Relaxed structures: P6/mmm ZrB2(11-20) on P4mm BaTiO3(100)

5 cells of ZrB2(11-20) on 6 of BaTiO3(100), with [1-10-2] along [012]; the film is strained by +0.7% and −1.6% in the plane and +0.0% along its normal. The learned potential PET-MAD placed the film on the substrate, for up to three pairs of terminations. DFT then relaxed up to 6 Å on each side of the interface, with the rest of the substrate held and the rest of the film rigid, and the same atoms of each slab alone.

The interface (80 B, 30 Ba, 90 O, 30 Ti and 40 Zr atoms), relaxed in r2SCAN+rVV10:
270
Lattice="3.9762 8.0758 0 -7.9523 8.0758 0 0 0 44.8" pbc="T T F"
O -1.995 6.006 6.626
O 1.981 6.006 6.626
O -5.971 10.044 6.626
O -1.995 10.044 6.626
O 1.981 10.044 6.626
O -1.995 14.081 6.626
Ba 0.01 0.02 6.671
Ba -3.967 4.058 6.671
Ba 0.01 4.058 6.671
Ba -3.967 8.096 6.671
Ba 0.01 8.096 6.671
Ba -3.967 12.134 6.671
O -0.009 1.98 8.537
Ti -1.972 2.074 8.519
O -1.99 3.969 8.529
O -3.985 6.018 8.537
O -0.009 6.017 8.537
Ti -5.949 6.112 8.519
Ti -1.972 6.112 8.519
Ti 2.004 6.112 8.519
O -5.966 8.007 8.529
O -1.99 8.007 8.529
O 1.986 8.007 8.529
O -3.985 10.056 8.537
O -0.008 10.055 8.537
Ti -5.949 10.15 8.519
Ti -1.972 10.15 8.519
O -5.966 12.045 8.529
O -1.99 12.045 8.529
O -3.985 14.093 8.537
Ba 0.004 0.014 10.576
Ba -3.973 4.052 10.576
Ba 0.004 4.052 10.576
O -1.99 6.01 10.566
O 1.986 6.01 10.566
Ba -3.973 8.089 10.576
Ba 0.004 8.089 10.576
O -5.967 10.048 10.566
O -1.99 10.048 10.566
O 1.986 10.048 10.566
Ba -3.973 12.127 10.576
O -1.99 14.086 10.566
O 0 1.974 12.537
Ti -1.988 2.087 12.537
O -1.988 3.953 12.537
O -3.976 6.012 12.537
O 0 6.012 12.537
Ti -5.964 6.125 12.537
Ti -1.988 6.125 12.537
Ti 1.988 6.125 12.537
O -5.964 7.991 12.537
O -1.988 7.991 12.537
O 1.988 7.991 12.537
O -3.976 10.05 12.537
O 0 10.05 12.537
Ti -5.964 10.163 12.537
Ti -1.988 10.163 12.537
O -5.964 12.029 12.537
O -1.988 12.029 12.537
O -3.976 14.088 12.537
Ba 0 0.013 14.525
Ba -3.976 4.051 14.525
Ba 0 4.051 14.525
O -1.988 6.012 14.525
O 1.988 6.012 14.525
Ba -3.976 8.088 14.525
Ba 0 8.088 14.525
O -5.964 10.05 14.525
O -1.988 10.05 14.525
O 1.988 10.05 14.525
Ba -3.976 12.126 14.525
O -1.988 14.088 14.525
O 0 1.974 16.513
Ti -1.988 2.087 16.513
O -1.988 3.953 16.513
O -3.976 6.012 16.513
O 0 6.012 16.513
Ti -5.964 6.125 16.513
Ti -1.988 6.125 16.513
Ti 1.988 6.125 16.513
O -5.964 7.991 16.513
O -1.988 7.991 16.513
O 1.988 7.991 16.513
O -3.976 10.05 16.513
O 0 10.05 16.513
Ti -5.964 10.163 16.513
Ti -1.988 10.163 16.513
O -5.964 12.029 16.513
O -1.988 12.029 16.513
O -3.976 14.088 16.513
Ba 0 0.013 18.501
Ba -3.976 4.051 18.501
Ba 0 4.051 18.501
O -1.988 6.012 18.501
O 1.988 6.012 18.501
Ba -3.976 8.088 18.501
Ba 0 8.088 18.501
O -5.964 10.05 18.501
O -1.988 10.05 18.501
O 1.988 10.05 18.501
Ba -3.976 12.126 18.501
O -1.988 14.088 18.501
Ti -5.997 6.129 20.446
Ti 1.912 10.146 20.44
O 0.035 1.963 20.535
O -1.972 3.921 20.535
O -3.945 5.977 20.547
O -0.014 5.985 20.476
Ti -1.987 6.1 20.478
Ti 1.939 6.143 20.528
O -1.975 7.945 20.524
O 1.962 8.046 20.485
O -3.988 10.03 20.52
O 0.032 10.072 20.479
Ti -5.955 10.153 20.458
O -5.934 11.995 20.474
O -2.003 12.073 20.513
O -3.895 14.118 20.508
O -5.927 7.987 20.558
Ti -2.031 10.191 20.565
O 2.012 5.994 22.295
O -1.942 10.076 22.38
Ba 0.126 3.954 22.471
O -1.9 5.95 22.545
Ba 3.839 8.169 22.477
Ba -0.088 12.098 22.518
O -5.892 6.011 22.631
Ba -3.842 8.047 22.558
Ba -0.018 8.039 22.56
O 1.861 10.006 22.595
O -5.939 10.177 22.605
Ba -4.018 12.164 22.574
O -6.079 8.155 24.243
O -4.155 14.339 24.348
O -2.197 3.96 24.418
Ti -1.527 5.67 24.416
O 0.271 5.864 24.375
Ti -2.345 14.415 24.39
Ti -5.69 9.99 24.5
O -3.821 9.961 24.514
Ti 1.784 10.132 24.486
O -0.346 1.958 24.812
O 1.574 8.129 24.832
O -0.275 9.875 24.835
O -2.593 7.069 24.859
O -5.695 11.877 24.904
O -2.003 12.43 24.894
Ti -2.082 10.463 25.221
Ti 2.049 6.215 25.269
O -5.053 6.693 25.993
Zr 0.363 8.543 26.674
Zr -0.337 1.97 26.895
Zr -2.882 6.837 26.875
Zr -5.212 11.675 26.945
Zr -2.008 13.064 26.994
B -2.738 2.784 27.137
B -0.434 5.958 27.104
B -5.282 7.632 27.088
B -5.962 9.215 27.092
B -3.524 4.273 27.234
B 0.348 4.441 27.201
B 2.761 7.471 27.194
B -2.027 9.252 27.179
B -2.8 10.779 27.248
B -4.434 14.035 27.154
B 0.789 3.546 28.626
Zr -1.599 4.374 28.62
B -4.009 5.185 28.625
Zr 1.536 5.984 28.624
B -4.828 6.767 28.64
B -0.842 6.816 28.591
Zr -7.207 7.572 28.633
B -1.616 8.395 28.625
B 2.349 8.415 28.58
B -6.379 10.018 28.612
B 1.59 9.997 28.61
Zr -4.013 9.2 28.653
Zr -0.805 10.814 28.652
B -3.222 11.613 28.696
B -4.009 13.21 28.655
Zr -0.422 1.932 30.226
B -3.599 4.36 30.24
B 0.374 4.366 30.237
B -0.431 5.986 30.226
Zr -2.806 6.788 30.229
B -5.201 7.583 30.22
B 2.747 7.585 30.228
Zr 0.367 8.399 30.211
B -5.997 9.205 30.225
B -2.015 9.204 30.236
B 1.181 10.82 30.223
B -4.408 14.046 30.239
B -2.813 10.81 30.256
Zr -5.201 11.618 30.255
Zr -2.021 13.234 30.255
B 0.764 3.554 31.817
Zr -1.616 4.361 31.821
B -4.001 5.166 31.812
Zr 1.559 5.976 31.823
B -4.799 6.779 31.807
B -0.822 6.789 31.804
Zr -7.184 7.592 31.82
B -1.614 8.395 31.808
B 2.356 8.399 31.803
Zr -4.009 9.201 31.828
B -6.392 10.012 31.808
B 1.564 10.009 31.803
Zr -0.821 10.816 31.83
B -3.209 11.623 31.819
B -4.007 13.244 31.817
Zr -0.425 1.936 33.395
B -3.605 4.358 33.396
B 0.369 4.36 33.395
B -0.424 5.973 33.396
Zr -2.811 6.782 33.395
B -5.197 7.59 33.395
B 2.757 7.588 33.396
Zr 0.37 8.397 33.395
B -5.991 9.203 33.396
B -2.016 9.206 33.395
B -2.81 10.818 33.396
B 1.165 10.821 33.395
Zr -5.197 11.627 33.395
Zr -2.016 13.242 33.395
B -4.402 14.051 33.395
B 0.768 3.551 34.966
Zr -1.618 4.359 34.984
B -4.005 5.167 34.965
Zr 1.563 5.975 34.984
B -4.798 6.781 34.966
B -0.824 6.782 34.965
Zr -7.185 7.59 34.984
B -1.617 8.397 34.966
B 2.357 8.397 34.965
Zr -4.004 9.205 34.984
B -6.39 10.012 34.965
B 1.564 10.012 34.966
Zr -0.823 10.82 34.984
B -3.209 11.627 34.965
B -4.003 13.242 34.966
Zr -0.425 1.936 36.559
B -3.602 4.351 36.568
B 0.366 4.367 36.568
B -0.421 5.967 36.568
Zr -2.81 6.782 36.559
B -5.2 7.597 36.568
B 2.76 7.582 36.568
Zr 0.37 8.397 36.559
B -5.988 9.197 36.568
B -2.02 9.212 36.568
B -2.807 10.812 36.568
B 1.161 10.827 36.568
Zr -5.196 11.627 36.559
Zr -2.015 13.242 36.559
B -4.405 14.058 36.568
B 0.789 3.502 38.035
B -4.025 5.214 38.039
B -4.778 6.732 38.035
B -0.844 6.829 38.039
B -1.597 8.347 38.035
B 2.337 8.444 38.039
B 1.584 9.962 38.035
B -6.41 10.06 38.039
B -3.229 11.675 38.039
B -3.983 13.193 38.035
Zr -1.62 4.359 38.177
Zr 1.561 5.974 38.177
Zr -7.186 7.589 38.177
Zr -4.005 9.204 38.177
Zr -0.824 10.819 38.177

The strained slab of P6/mmm ZrB2(11-20) alone (80 B and 40 Zr atoms), relaxed in r2SCAN+rVV10:
120
Lattice="3.9762 8.0758 0 -7.9523 8.0758 0 0 0 25.6" pbc="T T F"
Zr -0.415 1.937 7.19
Zr -2.801 6.782 7.19
Zr 0.38 8.398 7.19
Zr -5.186 11.628 7.19
Zr -2.005 13.243 7.19
B -3.574 4.309 7.346
B 0.36 4.41 7.346
B -0.393 5.924 7.346
B 2.788 7.539 7.346
B -5.207 7.64 7.346
B -5.96 9.154 7.346
B -2.026 9.255 7.346
B -2.779 10.769 7.346
B 1.155 10.871 7.346
B -4.412 14.101 7.346
B 0.786 3.539 8.814
Zr -1.607 4.359 8.832
B -4.001 5.18 8.814
Zr 1.574 5.975 8.832
B -4.781 6.77 8.814
B -0.82 6.795 8.814
Zr -7.174 7.59 8.832
B -1.6 8.385 8.814
B 2.361 8.41 8.814
Zr -3.993 9.205 8.832
B -6.386 10.025 8.814
B 1.581 10 8.814
Zr -0.812 10.82 8.832
B -3.205 11.64 8.814
B -3.986 13.23 8.814
Zr -0.415 1.937 10.433
B -3.599 4.359 10.423
B 0.385 4.359 10.423
B -0.418 5.974 10.423
Zr -2.8 6.782 10.433
B -5.182 7.59 10.423
B 2.763 7.59 10.424
Zr 0.381 8.397 10.433
B -5.985 9.205 10.423
B -2.001 9.205 10.423
B -2.804 10.82 10.424
B 1.18 10.82 10.423
Zr -5.186 11.628 10.433
Zr -2.005 13.243 10.433
B -4.387 14.05 10.423
B 0.778 3.551 12.004
Zr -1.607 4.359 12.021
B -3.993 5.168 12.004
Zr 1.574 5.975 12.021
B -4.789 6.781 12.004
B -0.812 6.783 12.004
Zr -7.174 7.59 12.021
B -1.608 8.397 12.004
B 2.369 8.398 12.004
Zr -3.993 9.205 12.021
B -6.379 10.013 12.004
B 1.573 10.012 12.004
Zr -0.812 10.82 12.021
B -3.198 11.628 12.004
B -3.993 13.242 12.004
Zr -0.415 1.937 13.588
B -3.594 4.358 13.589
B 0.38 4.361 13.588
B -0.413 5.973 13.589
Zr -2.8 6.782 13.588
B -5.187 7.591 13.588
B 2.768 7.588 13.589
Zr 0.381 8.397 13.588
B -5.98 9.204 13.589
B -2.006 9.206 13.588
B -2.799 10.819 13.589
B 1.175 10.821 13.588
Zr -5.186 11.628 13.588
Zr -2.005 13.243 13.588
B -4.391 14.052 13.588
B 0.779 3.551 15.159
Zr -1.608 4.36 15.177
B -3.994 5.167 15.158
Zr 1.573 5.975 15.177
B -4.788 6.782 15.159
B -0.813 6.782 15.158
Zr -7.174 7.59 15.177
B -1.607 8.397 15.159
B 2.368 8.398 15.158
Zr -3.994 9.205 15.177
B -6.38 10.013 15.158
B 1.574 10.012 15.159
Zr -0.812 10.82 15.177
B -3.199 11.628 15.158
B -3.992 13.242 15.159
Zr -0.414 1.937 16.752
B -3.592 4.352 16.761
B 0.377 4.367 16.761
B -0.411 5.967 16.761
Zr -2.8 6.782 16.752
B -5.19 7.597 16.761
B 2.77 7.582 16.761
Zr 0.381 8.397 16.752
B -5.977 9.197 16.761
B -2.009 9.213 16.761
B -2.796 10.812 16.761
B 1.172 10.828 16.761
Zr -5.186 11.628 16.752
Zr -2.005 13.243 16.752
B -4.395 14.058 16.761
B 0.799 3.502 18.228
B -4.014 5.215 18.232
B -4.767 6.732 18.228
B -0.833 6.83 18.232
B -1.586 8.348 18.228
B 2.348 8.445 18.232
B 1.595 9.963 18.228
B -6.4 10.06 18.232
B -3.219 11.675 18.232
B -3.972 13.193 18.228
Zr -1.609 4.359 18.369
Zr 1.572 5.974 18.369
Zr -7.176 7.589 18.369
Zr -3.995 9.205 18.369
Zr -0.814 10.82 18.369

The interface (80 B, 30 Ba, 90 O, 30 Ti and 40 Zr atoms), relaxed in r2SCAN+rVV10:
270
Lattice="3.9762 8.0758 0 -7.9523 8.0758 0 0 0 46.08" pbc="T T F"
O 0.096 1.929 6.98
O -1.941 3.887 7.002
O -3.88 5.967 6.98
O 0.096 5.967 6.98
O -5.917 7.925 7.002
O -1.941 7.925 7.002
O 2.035 7.925 7.002
O -3.88 10.005 6.98
O 0.096 10.005 6.98
O -5.917 11.963 7.002
O -1.941 11.963 7.002
O -3.88 14.043 6.98
Ti -2.064 2.096 7.112
Ti -6.04 6.134 7.112
Ti -2.064 6.134 7.112
Ti 1.912 6.134 7.112
Ti -6.04 10.172 7.112
Ti -2.064 10.172 7.112
Ba -0.019 4.047 8.913
Ba -3.995 8.085 8.913
Ba -0.019 8.085 8.913
Ba 3.957 8.084 8.913
Ba -3.995 12.122 8.913
Ba -0.019 12.122 8.913
O -1.966 6.004 8.992
O 2.011 6.004 8.992
O -5.942 10.042 8.992
O -1.966 10.042 8.992
O 2.011 10.042 8.992
O -1.966 14.08 8.992
O 0.048 1.962 10.98
Ti -2.057 2.101 10.997
O -1.969 3.935 10.982
O -3.928 6 10.98
O 0.048 6 10.98
Ti -6.033 6.139 10.997
Ti -2.057 6.139 10.997
Ti 1.919 6.139 10.997
O -5.945 7.973 10.982
O -1.969 7.973 10.982
O 2.007 7.973 10.982
O -3.928 10.038 10.98
O 0.048 10.038 10.98
Ti -6.033 10.177 10.997
Ti -2.057 10.177 10.997
O -5.945 12.011 10.982
O -1.969 12.011 10.982
O -3.928 14.076 10.98
Ba 0 0.013 12.965
Ba -3.976 4.051 12.965
Ba 0 4.051 12.965
O -1.988 6.012 12.965
O 1.988 6.012 12.965
Ba -3.976 8.088 12.965
Ba 0 8.088 12.965
O -5.964 10.05 12.965
O -1.988 10.05 12.965
O 1.988 10.05 12.965
Ba -3.976 12.126 12.965
O -1.988 14.088 12.965
O 0 1.974 14.954
Ti -1.988 2.087 14.954
O -1.988 3.953 14.954
O -3.976 6.012 14.954
O 0 6.012 14.954
Ti -5.964 6.125 14.954
Ti -1.988 6.125 14.954
Ti 1.988 6.125 14.954
O -5.964 7.991 14.954
O -1.988 7.991 14.954
O 1.988 7.991 14.954
O -3.976 10.05 14.954
O 0 10.05 14.954
Ti -5.964 10.163 14.954
Ti -1.988 10.163 14.954
O -5.964 12.029 14.954
O -1.988 12.029 14.954
O -3.976 14.088 14.954
Ba 0 0.013 16.942
Ba -3.976 4.051 16.942
Ba 0 4.051 16.942
O -1.988 6.012 16.942
O 1.988 6.012 16.942
Ba -3.976 8.088 16.942
Ba 0 8.088 16.942
O -5.964 10.05 16.942
O -1.988 10.05 16.942
O 1.988 10.05 16.942
Ba -3.976 12.126 16.942
O -1.988 14.088 16.942
O 0 1.974 18.93
Ti -1.988 2.087 18.93
O -1.988 3.953 18.93
O -3.976 6.012 18.93
O 0 6.012 18.93
Ti -5.964 6.125 18.93
Ti -1.988 6.125 18.93
Ti 1.988 6.125 18.93
O -5.964 7.991 18.93
O -1.988 7.991 18.93
O 1.988 7.991 18.93
O -3.976 10.05 18.93
O 0 10.05 18.93
Ti -5.964 10.163 18.93
Ti -1.988 10.163 18.93
O -5.964 12.029 18.93
O -1.988 12.029 18.93
O -3.976 14.088 18.93
Ba -3.941 4.08 20.921
Ba -0.022 4.075 20.926
O -1.993 6.035 20.874
O 1.984 5.987 20.872
Ba -3.962 7.984 20.927
Ba 0.023 8.048 20.923
Ba 3.938 8.053 20.917
O 1.99 10.042 20.889
Ba -3.988 12.216 20.936
O -1.993 14.082 20.876
O -2.028 10.041 20.96
O -5.917 10.067 20.958
Ti -5.93 10.093 22.779
Ti -2.038 10.118 22.779
O -1.97 3.95 22.894
O -3.977 6.008 22.915
O -0.004 5.997 22.867
O 1.958 8.038 22.9
O -4.011 14.126 22.926
O 0.106 1.942 23.023
Ti -2.018 2.068 22.99
Ti -5.945 6.124 22.992
Ti -1.911 6.087 23.024
Ti 1.966 6.173 23.028
O -5.943 8.053 22.973
O -0.076 10.07 23.03
O -2.023 11.98 22.97
O -1.966 8.062 23.062
O -3.953 9.996 23.097
O -5.928 11.93 23.079
O -1.925 5.898 24.816
O 1.88 6.105 24.834
O 2.008 10.043 24.787
Ba -0.077 12.121 24.843
O -2.002 14.076 24.77
Ba -7.883 8.095 24.878
Ba 0.004 3.916 24.996
Ba -3.858 7.922 25.05
Ba -4.056 12.23 25.035
Ba 0.011 8.24 25.086
O -5.767 9.681 25.741
O -2.122 10.402 25.73
Zr -5.648 9.356 27.687
Zr -2.199 10.742 27.679
B 0.007 2.012 28.149
B -0.713 3.563 28.117
Zr -3.058 4.412 28.065
B 2.472 5.15 28.111
Zr 0.073 6.009 28.063
B -6.304 6.779 28.094
B -2.34 6.869 28.103
Zr 3.187 7.6 28.077
B 0.844 8.454 28.12
B 0.108 10.005 28.143
B -1.518 13.315 28.089
B -3.12 8.361 28.174
B -4.707 11.734 28.179
B 0.442 1.146 29.614
Zr -1.927 1.971 29.634
Zr 1.25 3.581 29.624
B -1.116 4.402 29.636
B -1.917 6.01 29.621
B 2.046 6.008 29.628
Zr -4.327 6.831 29.581
B -6.723 7.627 29.596
B 1.242 7.616 29.641
Zr -1.124 8.438 29.619
B -3.527 9.259 29.585
B -4.3 10.834 29.586
B -0.318 10.871 29.609
B -1.101 12.466 29.592
Zr -3.495 13.264 29.585
B 0.067 1.969 31.224
B -0.73 3.586 31.227
Zr -3.117 4.393 31.229
B 2.454 5.193 31.218
Zr 0.063 6.008 31.237
B -6.304 6.816 31.202
B -2.327 6.824 31.215
Zr 3.243 7.624 31.232
B -3.128 8.434 31.206
B 0.855 8.431 31.228
Zr -5.504 9.241 31.212
B 0.058 10.049 31.223
Zr -2.322 10.853 31.211
B -4.698 11.659 31.208
B -1.52 13.278 31.201
B 0.461 1.16 32.797
Zr -1.925 1.971 32.818
Zr 1.253 3.582 32.813
B -1.128 4.396 32.801
B -1.929 6.012 32.8
B 2.055 6.005 32.801
Zr -4.314 6.818 32.806
B -6.694 7.625 32.792
B 1.253 7.621 32.801
Zr -1.128 8.435 32.812
B -3.517 9.244 32.788
B -4.309 10.849 32.788
B -0.335 10.858 32.796
B -1.132 12.468 32.791
Zr -3.512 13.275 32.806
B 0.062 1.972 34.381
B -0.731 3.584 34.382
Zr -3.118 4.393 34.381
B 2.45 5.199 34.382
Zr 0.063 6.008 34.381
B -6.298 6.815 34.382
B -2.323 6.817 34.381
Zr 3.244 7.624 34.381
B -3.117 8.43 34.382
B 0.858 8.432 34.381
Zr -5.504 9.239 34.381
B 0.064 10.045 34.382
Zr -2.323 10.854 34.381
B -4.709 11.663 34.381
B -1.528 13.278 34.381
B 0.461 1.163 35.952
Zr -1.926 1.971 35.97
Zr 1.255 3.586 35.97
B -1.131 4.393 35.951
B -1.924 6.008 35.952
B 2.05 6.008 35.951
Zr -4.311 6.816 35.97
B -6.697 7.624 35.951
B 1.257 7.623 35.952
Zr -1.13 8.432 35.97
B -3.516 9.239 35.951
B -4.31 10.854 35.952
B -0.336 10.854 35.951
B -1.129 12.469 35.952
Zr -3.516 13.277 35.97
Zr -3.118 4.393 37.545
Zr 0.063 6.008 37.545
Zr 3.244 7.624 37.545
Zr -5.503 9.239 37.545
Zr -2.322 10.854 37.545
B 0.059 1.978 37.554
B -0.729 3.578 37.554
B 2.453 5.193 37.554
B -6.295 6.808 37.554
B -2.327 6.824 37.554
B -3.114 8.424 37.554
B 0.854 8.439 37.554
B 0.067 10.039 37.554
B -4.712 11.669 37.554
B -1.531 13.284 37.554
B 0.482 1.113 39.021
B -1.151 4.441 39.025
B -1.904 5.959 39.021
B 2.03 6.056 39.025
B 1.277 7.574 39.021
B -6.718 7.671 39.025
B -3.537 9.286 39.025
B -4.29 10.804 39.021
B -0.356 10.901 39.025
B -1.109 12.419 39.021
Zr -1.927 1.97 39.163
Zr 1.254 3.585 39.163
Zr -4.313 6.816 39.163
Zr -1.132 8.431 39.163
Zr -3.517 13.276 39.163
